Relaxed structures from a DFT study of an adlayer of OH on Si/Ti-terminated Ti5Si3(0001)

They can include metastable forms and reference structures, such as a clean host or a free molecule. Learned potentials proposed many of the starting structures, and made any amorphous part.

A slab (H12O12Si36Ti54, net moment 1.2 μB), relaxed in rev-vdW-DF2 with the first 48 atoms held:
114
Lattice="12.894 0 0 -6.447 11.1665 0 0 0 25" pbc="T T F"
Si 6.447 0.807 6
Si 2.525 1.458 6
Si 10.369 1.458 6
Ti 0 1.858 6
Ti 4.838 2.793 6
Ti 8.056 2.793 6
Si 0 4.529 6
Si 3.922 5.18 6
Si 8.972 5.18 6
Ti 6.447 5.58 6
Ti -1.609 6.515 6
Ti 1.609 6.515 6
Si 6.447 8.251 6
Si -2.525 8.902 6
Si 2.525 8.902 6
Ti 0 9.303 6
Ti -4.838 10.237 6
Ti 4.838 10.237 6
Ti 4.298 0 7.276
Ti 8.596 0 7.276
Ti -2.149 3.722 7.276
Ti 2.149 3.722 7.276
Ti -4.298 7.444 7.276
Ti 4.298 7.444 7.276
Ti 1.609 0.929 8.552
Ti 11.285 0.929 8.552
Ti 6.447 1.864 8.552
Si 3.922 2.264 8.552
Si 8.972 2.264 8.552
Si 0 2.915 8.552
Ti 4.838 4.651 8.552
Ti 8.056 4.651 8.552
Ti 0 5.586 8.552
Si -2.525 5.987 8.552
Si 2.525 5.987 8.552
Si 6.447 6.637 8.552
Ti -1.609 8.373 8.552
Ti 1.609 8.373 8.552
Ti 6.447 9.308 8.552
Si -3.922 9.709 8.552
Si 3.922 9.709 8.552
Si 0 10.36 8.552
Ti 4.298 0 9.829
Ti 8.596 0 9.829
Ti -2.149 3.722 9.829
Ti 2.149 3.722 9.829
Ti -4.298 7.444 9.829
Ti 4.298 7.444 9.829
Si 2.514 1.454 11.043
Ti -0.02 1.805 10.995
Ti 6.424 5.544 11.009
Ti 1.563 6.511 11.001
Si 2.536 8.897 11.028
Ti -0.018 9.256 11.001
Ti -4.898 10.226 11.018
Si 6.412 0.757 11.144
Si 10.339 1.472 11.14
Ti 4.885 2.828 11.067
Si 3.864 5.198 11.147
Si 8.982 5.159 11.126
Ti 8.018 2.757 11.167
Ti -1.549 6.544 11.205
Si 6.428 8.193 11.177
Si -2.571 8.945 11.208
Ti 4.852 10.241 11.202
Si 0.021 4.434 11.258
Ti 8.585 7.391 12.427
Ti 2.125 11.095 12.389
Ti 4.198 0.199 12.486
Ti 4.255 7.531 12.506
Ti 2.363 3.513 12.598
Ti 10.702 3.715 12.554
Ti 1.456 8.287 13.343
Ti 1.435 0.726 13.44
Si 0.028 2.929 13.386
Si 2.567 5.939 13.388
Si 6.409 6.66 13.418
Si -3.849 9.626 13.444
Si -0.085 10.394 13.403
Ti 4.882 4.621 13.466
Ti 11.28 0.838 13.6
Ti 6.449 1.831 13.617
Si 9.039 2.118 13.644
Si -2.654 5.947 13.636
Ti 7.952 4.663 13.741
Ti -1.576 8.29 13.661
Si 3.668 9.666 13.731
Ti 0.073 5.524 13.761
Ti 6.492 9.254 13.762
Si 3.752 1.594 14.494
O 6.283 3.639 14.549
O 12.852 0.05 14.608
O 3.513 3.339 14.582
O 0.107 7.526 14.626
O 8.048 1.798 15.129
O -2.36 6.871 15.15
O 3.96 10.64 15.194
H 2.884 3.677 15.255
H 8.321 0.915 15.451
O 2.339 1.26 15.484
H 6.398 3.619 15.523
O 5.061 1.509 15.621
O 8.232 4.996 15.557
H 0.225 7.279 15.565
H 6.471 11.011 15.564
O -0.205 5.287 15.677
H -1.65 6.381 15.652
O 6.231 9.024 15.676
H 4.636 10.162 15.741
H 5.335 0.58 15.757
H 8.82 5.692 15.901
H 2.43 0.452 16.021
H -0.403 4.395 16.008
H 6.209 8.124 16.042

A slab (H15O15Si36Ti54, net moment 1.1 μB), relaxed in rev-vdW-DF2 with the first 48 atoms held:
120
Lattice="12.894 0 0 -6.447 11.1665 0 0 0 25" pbc="T T F"
Si 6.447 0.807 6
Si 2.525 1.458 6
Si 10.369 1.458 6
Ti 0 1.858 6
Ti 4.838 2.793 6
Ti 8.056 2.793 6
Si 0 4.529 6
Si 3.922 5.18 6
Si 8.972 5.18 6
Ti 6.447 5.58 6
Ti -1.609 6.515 6
Ti 1.609 6.515 6
Si 6.447 8.251 6
Si -2.525 8.902 6
Si 2.525 8.902 6
Ti 0 9.303 6
Ti -4.838 10.237 6
Ti 4.838 10.237 6
Ti 4.298 0 7.276
Ti 8.596 0 7.276
Ti -2.149 3.722 7.276
Ti 2.149 3.722 7.276
Ti -4.298 7.444 7.276
Ti 4.298 7.444 7.276
Ti 1.609 0.929 8.552
Ti 11.285 0.929 8.552
Ti 6.447 1.864 8.552
Si 3.922 2.264 8.552
Si 8.972 2.264 8.552
Si 0 2.915 8.552
Ti 4.838 4.651 8.552
Ti 8.056 4.651 8.552
Ti 0 5.586 8.552
Si -2.525 5.987 8.552
Si 2.525 5.987 8.552
Si 6.447 6.637 8.552
Ti -1.609 8.373 8.552
Ti 1.609 8.373 8.552
Ti 6.447 9.308 8.552
Si -3.922 9.709 8.552
Si 3.922 9.709 8.552
Si 0 10.36 8.552
Ti 4.298 0 9.829
Ti 8.596 0 9.829
Ti -2.149 3.722 9.829
Ti 2.149 3.722 9.829
Ti -4.298 7.444 9.829
Ti 4.298 7.444 9.829
Ti 8.033 2.808 11.018
Ti 6.449 5.535 11.004
Ti 1.594 6.545 10.991
Ti 4.862 10.255 10.994
Si 6.451 0.8 11.105
Si 2.523 1.483 11.128
Ti -0.019 1.838 11.135
Ti 4.862 2.817 11.144
Si 0.002 4.538 11.101
Si 3.927 5.187 11.068
Si 8.99 5.192 11.15
Ti -1.595 6.544 11.129
Si -2.54 8.921 11.125
Ti 0.01 9.268 11.135
Si 10.316 1.485 11.187
Si 6.431 8.195 11.174
Si 2.564 8.921 11.161
Ti -4.863 10.244 11.172
Ti 4.306 0.044 12.403
Ti 2.17 3.865 12.399
Ti 4.221 7.351 12.446
Ti -2.088 3.758 12.503
Ti -4.3 7.493 12.468
Ti 2.086 11.142 12.489
Si 9.007 2.258 13.394
Si 6.414 6.641 13.357
Si 3.908 9.668 13.373
Ti 1.514 0.855 13.642
Si 3.705 2.224 13.582
Si 0.112 3.021 13.604
Ti 0.095 5.589 13.645
Si -2.655 5.978 13.61
Si -0.08 10.473 13.633
Ti 11.223 0.897 13.689
Ti 6.481 1.884 13.71
Ti 4.848 4.573 13.703
Ti -1.544 8.336 13.663
Ti 1.715 8.342 13.729
Ti 6.401 9.225 13.715
Si -3.736 9.706 13.658
Ti 8.037 4.659 13.773
Si 2.683 5.915 13.864
O 0.07 7.44 14.483
O 6.375 11.1 14.517
O 6.438 3.741 14.648
O 0.691 2.337 15.135
O 4.018 2.935 15.145
O -4.051 10.635 15.134
O -2.312 6.808 15.155
O -0.661 9.794 15.168
O 3.698 5.513 15.288
H 0.201 7.304 15.451
H 6.248 11.034 15.49
O 11.088 1.333 15.568
O 6.154 1.44 15.557
H -0.102 1.974 15.621
H 4.744 2.408 15.598
H 6.581 3.709 15.619
O 8.369 5.035 15.577
O -0.059 5.263 15.553
H -1.599 6.309 15.639
O 1.833 8.74 15.604
O 6.691 8.879 15.574
H 0.123 9.428 15.662
H -4.703 10.139 15.692
H 5.928 0.532 15.841
H 3.39 4.727 15.792
H 10.368 1.893 15.904
H 9.017 5.69 15.896
H 6.801 7.977 15.918
H 0.125 4.399 15.962
H 2.6 9.198 15.986

A slab (H15O15Si36Ti54, net moment 1.1 μB), relaxed in rev-vdW-DF2 with the first 48 atoms held:
120
Lattice="12.894 0 0 -6.447 11.1665 0 0 0 25" pbc="T T F"
Si 6.447 0.807 6
Si 2.525 1.458 6
Si 10.369 1.458 6
Ti 0 1.858 6
Ti 4.838 2.793 6
Ti 8.056 2.793 6
Si 0 4.529 6
Si 3.922 5.18 6
Si 8.972 5.18 6
Ti 6.447 5.58 6
Ti -1.609 6.515 6
Ti 1.609 6.515 6
Si 6.447 8.251 6
Si -2.525 8.902 6
Si 2.525 8.902 6
Ti 0 9.303 6
Ti -4.838 10.237 6
Ti 4.838 10.237 6
Ti 4.298 0 7.276
Ti 8.596 0 7.276
Ti -2.149 3.722 7.276
Ti 2.149 3.722 7.276
Ti -4.298 7.444 7.276
Ti 4.298 7.444 7.276
Ti 1.609 0.929 8.552
Ti 11.285 0.929 8.552
Ti 6.447 1.864 8.552
Si 3.922 2.264 8.552
Si 8.972 2.264 8.552
Si 0 2.915 8.552
Ti 4.838 4.651 8.552
Ti 8.056 4.651 8.552
Ti 0 5.586 8.552
Si -2.525 5.987 8.552
Si 2.525 5.987 8.552
Si 6.447 6.637 8.552
Ti -1.609 8.373 8.552
Ti 1.609 8.373 8.552
Ti 6.447 9.308 8.552
Si -3.922 9.709 8.552
Si 3.922 9.709 8.552
Si 0 10.36 8.552
Ti 4.298 0 9.829
Ti 8.596 0 9.829
Ti -2.149 3.722 9.829
Ti 2.149 3.722 9.829
Ti -4.298 7.444 9.829
Ti 4.298 7.444 9.829
Ti 0.015 1.805 10.997
Ti 4.895 2.812 11
Ti 6.452 5.529 10.971
Ti 1.547 6.521 11.003
Si 2.543 8.882 11.048
Si 6.462 0.796 11.074
Si 10.354 1.45 11.139
Ti 8.027 2.806 11.146
Si 3.907 5.179 11.062
Si 8.994 5.189 11.131
Si -2.534 8.905 11.133
Ti 0.006 9.29 11.138
Ti 4.867 10.211 11.076
Si 2.587 1.523 11.21
Si 0.005 4.466 11.169
Ti -1.576 6.515 11.153
Si 6.417 8.168 11.221
Ti -4.863 10.264 11.196
Ti 2.047 11.085 12.448
Ti -2.037 11.158 12.404
Ti 10.717 3.724 12.508
Ti 4.068 7.237 12.531
Ti -4.307 7.466 12.457
Ti 2.224 4.019 12.608
Si 6.399 6.656 13.339
Ti 1.569 8.256 13.333
Si 3.845 2.201 13.397
Si 0.074 2.903 13.382
Ti 5.01 4.496 13.446
Si 3.816 9.653 13.424
Ti 1.589 0.821 13.601
Ti 11.351 0.922 13.641
Ti 6.486 1.888 13.613
Si 9.077 2.111 13.56
Ti -0.078 5.452 13.643
Si -2.68 5.983 13.627
Si -3.691 9.667 13.585
Ti 8.014 4.665 13.654
Ti -1.477 8.253 13.677
Si -0.035 10.415 13.745
Ti 6.395 9.196 13.816
O 3.004 7.154 14.481
O 0.257 7.291 14.524
O 6.392 3.644 14.598
O -6.426 11.136 14.573
Si 2.737 5.408 14.749
O 4.459 9.254 15.037
O -3.936 10.685 15.028
O 8.188 1.915 15.114
H 3.571 7.689 15.109
O -2.346 6.877 15.154
O -0.767 9.68 15.211
O 4.357 5.164 15.37
H 12.783 0.03 15.544
O 10.793 0.738 15.506
H 6.653 3.948 15.501
H 0.418 7.151 15.481
H 8.258 2.759 15.629
O 8.32 4.694 15.592
O -0.497 5.07 15.598
H -1.663 6.323 15.639
O 7.155 8.892 15.6
H -4.587 10.138 15.576
H 4.417 10.088 15.587
H -0.911 4.201 15.741
H 7.59 8.034 15.746
H 9.888 1.002 15.761
H -0.158 9.359 15.905
H 8.979 5.268 16.017
H 4.358 4.585 16.155
H 1.048 5.119 16.204
O 2.008 5.397 16.245

A slab (H15O15Si36Ti54, net moment 1.4 μB), relaxed in rev-vdW-DF2 with the first 48 atoms held:
120
Lattice="12.894 0 0 -6.447 11.1665 0 0 0 25" pbc="T T F"
Si 6.447 0.807 6
Si 2.525 1.458 6
Si 10.369 1.458 6
Ti 0 1.858 6
Ti 4.838 2.793 6
Ti 8.056 2.793 6
Si 0 4.529 6
Si 3.922 5.18 6
Si 8.972 5.18 6
Ti 6.447 5.58 6
Ti -1.609 6.515 6
Ti 1.609 6.515 6
Si 6.447 8.251 6
Si -2.525 8.902 6
Si 2.525 8.902 6
Ti 0 9.303 6
Ti -4.838 10.237 6
Ti 4.838 10.237 6
Ti 4.298 0 7.276
Ti 8.596 0 7.276
Ti -2.149 3.722 7.276
Ti 2.149 3.722 7.276
Ti -4.298 7.444 7.276
Ti 4.298 7.444 7.276
Ti 1.609 0.929 8.552
Ti 11.285 0.929 8.552
Ti 6.447 1.864 8.552
Si 3.922 2.264 8.552
Si 8.972 2.264 8.552
Si 0 2.915 8.552
Ti 4.838 4.651 8.552
Ti 8.056 4.651 8.552
Ti 0 5.586 8.552
Si -2.525 5.987 8.552
Si 2.525 5.987 8.552
Si 6.447 6.637 8.552
Ti -1.609 8.373 8.552
Ti 1.609 8.373 8.552
Ti 6.447 9.308 8.552
Si -3.922 9.709 8.552
Si 3.922 9.709 8.552
Si 0 10.36 8.552
Ti 4.298 0 9.829
Ti 8.596 0 9.829
Ti -2.149 3.722 9.829
Ti 2.149 3.722 9.829
Ti -4.298 7.444 9.829
Ti 4.298 7.444 9.829
Ti -0.021 1.832 11.022
Ti 8.034 2.812 11.005
Ti 4.871 10.274 11.003
Si 6.455 0.802 11.096
Si 2.518 1.467 11.089
Si 0.002 4.505 11.101
Si 3.894 5.184 11.113
Si 8.973 5.202 11.13
Ti 6.422 5.567 11.146
Ti -1.583 6.527 11.113
Ti 1.592 6.547 11.096
Si 6.463 8.254 11.086
Si -2.542 8.906 11.141
Si 2.566 8.933 11.149
Ti 0.013 9.272 11.142
Ti -4.839 10.254 11.148
Si 10.318 1.486 11.208
Ti 4.838 2.806 11.155
Ti 4.316 0.068 12.387
Ti 2.119 3.698 12.425
Ti 4.356 7.461 12.374
Ti -2.128 3.779 12.469
Ti 8.513 7.451 12.501
Ti 2.095 11.134 12.484
Si 9.017 2.239 13.366
Si 3.939 9.71 13.391
Si 0.007 2.905 13.456
Si 2.711 5.888 13.507
Ti 1.53 0.822 13.586
Si 3.726 2.214 13.648
Ti 4.909 4.527 13.594
Ti 0.041 5.542 13.6
Si -2.626 5.998 13.591
Ti -1.508 8.325 13.62
Si -3.71 9.673 13.589
Si -0.075 10.453 13.601
Ti 6.49 1.858 13.695
Ti 8.107 4.623 13.701
Si 6.354 6.691 13.689
Ti 6.435 9.292 13.717
Ti 11.243 0.96 13.848
Ti 1.79 8.375 13.799
O 6.496 3.718 14.545
O 0.13 7.418 14.457
O 12.877 0.016 14.6
O 4.026 3.152 15.115
O 5.532 5.998 15.134
O 2.652 6.659 15.093
O -2.29 6.819 15.142
O -0.759 9.779 15.094
O -4.014 10.641 15.059
H 4.742 6.536 15.372
H 0.131 7.335 15.436
O 6.116 1.428 15.518
H 6.587 3.845 15.516
O 8.423 4.997 15.508
O -0.006 5.253 15.542
H 4.719 2.675 15.646
H -1.581 6.315 15.624
O 6.732 8.958 15.597
O 1.659 9.132 15.616
H 0.072 9.48 15.602
H -4.665 10.142 15.621
H 6.339 11.08 15.573
O 10.841 1.168 15.654
H 2.005 6.264 15.719
H 5.797 0.545 15.79
H 2.208 9.903 15.837
H -0.065 4.352 15.903
H 9.03 5.673 15.861
H 10.1 1.675 16.023
H 6.868 8.085 16.001

A slab (H15O15Si36Ti54, net moment 1.1 μB), relaxed in rev-vdW-DF2 with the first 48 atoms held:
120
Lattice="12.894 0 0 -6.447 11.1665 0 0 0 25" pbc="T T F"
Si 6.447 0.807 6
Si 2.525 1.458 6
Si 10.369 1.458 6
Ti 0 1.858 6
Ti 4.838 2.793 6
Ti 8.056 2.793 6
Si 0 4.529 6
Si 3.922 5.18 6
Si 8.972 5.18 6
Ti 6.447 5.58 6
Ti -1.609 6.515 6
Ti 1.609 6.515 6
Si 6.447 8.251 6
Si -2.525 8.902 6
Si 2.525 8.902 6
Ti 0 9.303 6
Ti -4.838 10.237 6
Ti 4.838 10.237 6
Ti 4.298 0 7.276
Ti 8.596 0 7.276
Ti -2.149 3.722 7.276
Ti 2.149 3.722 7.276
Ti -4.298 7.444 7.276
Ti 4.298 7.444 7.276
Ti 1.609 0.929 8.552
Ti 11.285 0.929 8.552
Ti 6.447 1.864 8.552
Si 3.922 2.264 8.552
Si 8.972 2.264 8.552
Si 0 2.915 8.552
Ti 4.838 4.651 8.552
Ti 8.056 4.651 8.552
Ti 0 5.586 8.552
Si -2.525 5.987 8.552
Si 2.525 5.987 8.552
Si 6.447 6.637 8.552
Ti -1.609 8.373 8.552
Ti 1.609 8.373 8.552
Ti 6.447 9.308 8.552
Si -3.922 9.709 8.552
Si 3.922 9.709 8.552
Si 0 10.36 8.552
Ti 4.298 0 9.829
Ti 8.596 0 9.829
Ti -2.149 3.722 9.829
Ti 2.149 3.722 9.829
Ti -4.298 7.444 9.829
Ti 4.298 7.444 9.829
Si 2.525 1.442 11.039
Ti -0.008 1.779 10.998
Ti 4.907 2.807 11.027
Ti 6.434 5.548 10.992
Si 2.54 8.875 11.014
Ti 0.012 9.258 11.002
Si 10.351 1.469 11.131
Ti 8.019 2.777 11.146
Si 3.897 5.167 11.081
Si 8.991 5.18 11.146
Ti 1.586 6.493 11.09
Ti -4.887 10.219 11.131
Si 6.421 0.757 11.153
Si 0.017 4.431 11.19
Ti -1.554 6.524 11.177
Si 6.428 8.189 11.168
Si -2.534 8.931 11.156
Ti 4.818 10.21 11.295
Ti -4.292 7.476 12.442
Ti 2.131 11.078 12.362
Ti 4.2 0.176 12.492
Ti 10.735 3.727 12.527
Ti 4.235 7.488 12.507
Ti 2.415 3.472 12.578
Ti 1.502 8.401 13.336
Ti 1.442 0.832 13.444
Si 0.071 2.969 13.401
Ti 4.966 4.58 13.353
Si 6.427 6.656 13.39
Si -0.077 10.4 13.408
Si 2.633 5.818 13.499
Ti 11.422 0.956 13.57
Ti 6.513 1.813 13.644
Si 9.089 2.105 13.569
Ti -0.005 5.55 13.628
Si -2.684 5.958 13.609
Ti -1.497 8.253 13.604
Ti 7.98 4.652 13.692
Ti 6.467 9.26 13.664
Si -3.704 9.623 13.734
Si 3.761 9.909 13.797
Si 3.795 1.617 14.503
O 3.594 3.364 14.508
O 6.313 3.644 14.502
O 3.259 8.379 14.52
O 0.19 7.459 14.556
O -6.421 11.151 14.592
O 8.225 1.846 15.131
O -2.264 6.842 15.119
H 3.133 3.888 15.215
O 4.008 10.928 15.229
O 2.586 5.764 15.269
H 3.609 7.84 15.262
H 9.609 0.204 15.47
O 2.417 1.276 15.464
H 6.326 3.708 15.481
H 0.259 7.361 15.526
O 6.382 8.81 15.549
O -3.928 9.848 15.472
O 5.158 1.579 15.587
O 8.316 4.595 15.6
O -0.093 5.216 15.608
H 1.687 5.546 15.635
H -1.56 6.332 15.605
H 6.354 11.01 15.554
H 2.438 0.303 15.746
H 8.274 2.689 15.657
H 6.344 7.875 15.813
H -4.693 9.319 15.805
H 5.343 0.668 15.888
H -0.288 4.308 15.894
H 9.041 5.101 16.002

A slab (H18O18Si36Ti54, net moment 1.1 μB), relaxed in rev-vdW-DF2 with the first 48 atoms held:
126
Lattice="12.894 0 0 -6.447 11.1665 0 0 0 25" pbc="T T F"
Si 6.447 0.807 6
Si 2.525 1.458 6
Si 10.369 1.458 6
Ti 0 1.858 6
Ti 4.838 2.793 6
Ti 8.056 2.793 6
Si 0 4.529 6
Si 3.922 5.18 6
Si 8.972 5.18 6
Ti 6.447 5.58 6
Ti -1.609 6.515 6
Ti 1.609 6.515 6
Si 6.447 8.251 6
Si -2.525 8.902 6
Si 2.525 8.902 6
Ti 0 9.303 6
Ti -4.838 10.237 6
Ti 4.838 10.237 6
Ti 4.298 0 7.276
Ti 8.596 0 7.276
Ti -2.149 3.722 7.276
Ti 2.149 3.722 7.276
Ti -4.298 7.444 7.276
Ti 4.298 7.444 7.276
Ti 1.609 0.929 8.552
Ti 11.285 0.929 8.552
Ti 6.447 1.864 8.552
Si 3.922 2.264 8.552
Si 8.972 2.264 8.552
Si 0 2.915 8.552
Ti 4.838 4.651 8.552
Ti 8.056 4.651 8.552
Ti 0 5.586 8.552
Si -2.525 5.987 8.552
Si 2.525 5.987 8.552
Si 6.447 6.637 8.552
Ti -1.609 8.373 8.552
Ti 1.609 8.373 8.552
Ti 6.447 9.308 8.552
Si -3.922 9.709 8.552
Si 3.922 9.709 8.552
Si 0 10.36 8.552
Ti 4.298 0 9.829
Ti 8.596 0 9.829
Ti -2.149 3.722 9.829
Ti 2.149 3.722 9.829
Ti -4.298 7.444 9.829
Ti 4.298 7.444 9.829
Ti 0.01 1.802 10.978
Ti 4.924 2.822 10.969
Si 3.93 5.183 11.05
Ti 6.467 5.521 10.969
Ti 1.563 6.499 11.009
Si 6.464 0.795 11.086
Si 10.36 1.442 11.128
Si 9.003 5.182 11.124
Ti -1.576 6.515 11.127
Si -2.533 8.903 11.115
Si 2.543 8.873 11.123
Ti 0.006 9.281 11.142
Ti 4.88 10.21 11.075
Si 2.56 1.533 11.223
Ti 8.034 2.803 11.171
Si 0.004 4.462 11.156
Si 6.417 8.161 11.233
Ti -4.875 10.265 11.179
Ti 4.356 0.025 12.35
Ti -4.294 7.46 12.443
Ti 10.734 3.692 12.493
Ti 2.236 4.016 12.53
Ti 2.064 11.14 12.464
Ti 4.076 7.217 12.565
Si 0.103 2.888 13.335
Si 6.411 6.661 13.336
Ti 5.068 4.436 13.383
Si 3.853 9.646 13.417
Ti 11.409 0.909 13.625
Si 9.116 2.123 13.622
Si 3.819 2.233 13.564
Ti -0.054 5.423 13.633
Si -2.649 5.966 13.589
Ti -1.432 8.229 13.625
Ti 1.635 8.347 13.562
Si -3.659 9.643 13.579
Si -0.099 10.404 13.64
Ti 1.683 0.832 13.717
Ti 8.055 4.684 13.654
Ti 6.425 9.179 13.838
Ti 6.405 1.796 13.985
O 3.097 6.99 14.482
O 0.237 7.209 14.495
O 6.5 3.717 14.6
O -6.365 11.117 14.592
Si 2.773 5.268 14.749
O 4.565 9.294 15.006
O 2.849 1.946 15.086
O -2.332 6.855 15.111
O -0.76 9.636 15.118
O -3.873 10.504 15.091
O 8.426 2.074 15.235
H 3.478 7.519 15.228
O 4.372 4.968 15.374
O 10.888 0.794 15.497
H 6.574 4 15.539
H 0.399 7.251 15.465
O 1.669 8.967 15.504
H 12.805 0.045 15.556
O 8.4 4.867 15.561
O -0.519 4.997 15.55
H -1.654 6.308 15.608
O 7.182 8.825 15.62
H 0.089 9.326 15.591
H -4.555 9.934 15.598
H 4.538 10.117 15.568
H 3.28 1.281 15.668
O 5.717 1.289 15.651
H 8.471 2.954 15.691
H -0.933 4.128 15.691
H 2.111 9.797 15.745
H 5.42 0.374 15.83
H 10.025 1.151 15.796
H 7.561 7.944 15.777
H 9.059 5.487 15.92
H 4.329 4.26 16.047
H 1.034 5.022 16.163
O 2.007 5.236 16.21

A slab (H18O18Si36Ti54, net moment 1.1 μB), relaxed in rev-vdW-DF2 with the first 48 atoms held:
126
Lattice="12.894 0 0 -6.447 11.1665 0 0 0 25" pbc="T T F"
Si 6.447 0.807 6
Si 2.525 1.458 6
Si 10.369 1.458 6
Ti 0 1.858 6
Ti 4.838 2.793 6
Ti 8.056 2.793 6
Si 0 4.529 6
Si 3.922 5.18 6
Si 8.972 5.18 6
Ti 6.447 5.58 6
Ti -1.609 6.515 6
Ti 1.609 6.515 6
Si 6.447 8.251 6
Si -2.525 8.902 6
Si 2.525 8.902 6
Ti 0 9.303 6
Ti -4.838 10.237 6
Ti 4.838 10.237 6
Ti 4.298 0 7.276
Ti 8.596 0 7.276
Ti -2.149 3.722 7.276
Ti 2.149 3.722 7.276
Ti -4.298 7.444 7.276
Ti 4.298 7.444 7.276
Ti 1.609 0.929 8.552
Ti 11.285 0.929 8.552
Ti 6.447 1.864 8.552
Si 3.922 2.264 8.552
Si 8.972 2.264 8.552
Si 0 2.915 8.552
Ti 4.838 4.651 8.552
Ti 8.056 4.651 8.552
Ti 0 5.586 8.552
Si -2.525 5.987 8.552
Si 2.525 5.987 8.552
Si 6.447 6.637 8.552
Ti -1.609 8.373 8.552
Ti 1.609 8.373 8.552
Ti 6.447 9.308 8.552
Si -3.922 9.709 8.552
Si 3.922 9.709 8.552
Si 0 10.36 8.552
Ti 4.298 0 9.829
Ti 8.596 0 9.829
Ti -2.149 3.722 9.829
Ti 2.149 3.722 9.829
Ti -4.298 7.444 9.829
Ti 4.298 7.444 9.829
Ti 0.017 1.805 10.985
Ti 4.919 2.827 10.968
Ti 1.553 6.524 10.999
Si 6.472 0.799 11.087
Si 10.36 1.447 11.113
Si 3.914 5.182 11.084
Si 8.986 5.186 11.12
Ti 6.444 5.531 11.079
Ti -1.582 6.513 11.122
Si 6.426 8.229 11.145
Si -2.539 8.899 11.12
Si 2.537 8.906 11.053
Ti -0.001 9.268 11.103
Ti 4.848 10.222 11.08
Si 2.57 1.536 11.228
Ti 8.056 2.8 11.158
Si -0.007 4.47 11.15
Ti -4.862 10.286 11.17
Ti 8.565 7.477 12.438
Ti -2.074 11.152 12.364
Ti 8.539 0.018 12.502
Ti 10.703 3.683 12.485
Ti 2.18 4.058 12.548
Ti 4.068 7.285 12.487
Si 0.072 2.905 13.337
Ti 1.612 8.238 13.343
Si 3.8 2.242 13.428
Si 6.372 6.777 13.452
Si 3.81 9.645 13.472
Ti 11.376 0.928 13.604
Ti 5.019 4.555 13.573
Ti 8.037 4.663 13.625
Ti -0.088 5.442 13.617
Si -2.671 5.97 13.561
Ti -1.469 8.229 13.639
Si -3.686 9.65 13.594
Si -0.012 10.335 13.634
Ti 1.675 0.867 13.713
Ti 6.36 1.766 13.721
Si 9.1 2.172 13.773
Ti 6.409 9.298 13.764
O 3.142 6.999 14.485
O 0.285 7.279 14.504
O 0.061 0.02 14.571
O 6.506 3.611 14.558
Si 2.55 5.354 14.811
O 5.832 6.099 14.962
O 2.963 1.96 15.069
O -2.349 6.869 15.09
O 4.478 9.341 15.088
O -3.934 10.498 15.116
H 3.656 7.503 15.168
O -0.735 9.66 15.16
H 0.633 7.004 15.403
H 12.678 0.182 15.505
O 10.942 0.82 15.522
O 5.822 1.325 15.479
O 8.741 2.357 15.46
H 6.509 3.541 15.538
O 3.906 4.522 15.493
O -0.603 4.996 15.549
O 8.274 5.123 15.527
H 6.604 5.793 15.516
O 7.103 8.739 15.521
H 3.428 1.264 15.586
H -1.688 6.297 15.59
H -4.624 9.945 15.609
H 4.409 10.213 15.581
H 5.568 0.417 15.733
H 3.586 3.596 15.664
H -1.043 4.136 15.662
H 8.771 3.291 15.779
H 8.873 5.853 15.781
H -0.112 9.251 15.792
H 10.15 1.289 15.873
O 1.706 5.788 16.204
H 6.401 8.696 16.195
H 0.837 5.285 16.266
